Relaxed structures: I-42d AgGaTe2(110) on Fm-3m PbSe(110)

1 cell of AgGaTe2(110) on 2 of PbSe(110), with [1-1-1] along [1-1-2]; the film is strained by +1.8% and −2.8% in the plane and +0.1% along its normal. The learned potential PET-MAD placed the film on the substrate, for up to three pairs of terminations. DFT then relaxed up to 6 Å on each side of the interface, with the rest of the substrate held and the rest of the film rigid, and the same atoms of each slab alone.

The strained slab of I-42d AgGaTe2(110) alone (10 Ag, 10 Ga and 20 Te atoms), relaxed in r2SCAN+rVV10:
40
Lattice="4.3452 6.145 0 -4.3452 6.145 0 0 0 34.56" pbc="T T F"
Te -2.288 5.466 6.629
Te 2.244 5.661 7.312
Ag -0.172 4.432 7.934
Ga 0.135 10.591 7.861
Ag -2.213 6.543 9.163
Te -0.089 8.508 9.39
Ga 2.121 7.08 9.49
Te 0.006 2.32 9.616
Te 2.106 5.515 11.616
Ga 0.046 3.894 11.715
Ag -0.007 10.038 11.697
Te -2.072 5.461 11.758
Te 0.085 2.386 13.857
Ga -2.151 6.977 13.94
Ag 2.186 6.951 13.948
Te -0.051 8.542 14.017
Te -2.223 5.469 16.099
Ag 0.017 3.883 16.169
Ga 0.025 10.047 16.178
Te 2.262 5.46 16.26
Te 0.085 8.531 18.331
Ag -2.159 6.951 18.421
Ga 2.194 6.977 18.413
Te -0.051 2.397 18.49
Te 2.123 5.469 20.572
Ag 0.018 10.028 20.642
Ga 0.025 3.902 20.651
Te -2.083 5.46 20.733
Te 0.085 2.386 22.803
Ga -2.151 6.977 22.886
Ag 2.186 6.951 22.894
Te -0.051 8.542 22.963
Te -2.161 5.373 24.964
Ga -0.035 10.127 25.092
Te 2.109 5.418 25.195
Ag -0.036 3.494 25.376
Ag -2.344 7.475 26.665
Ga 2.305 7.503 26.743
Te 0.079 8.723 27.294
Te -0.112 2.435 27.93
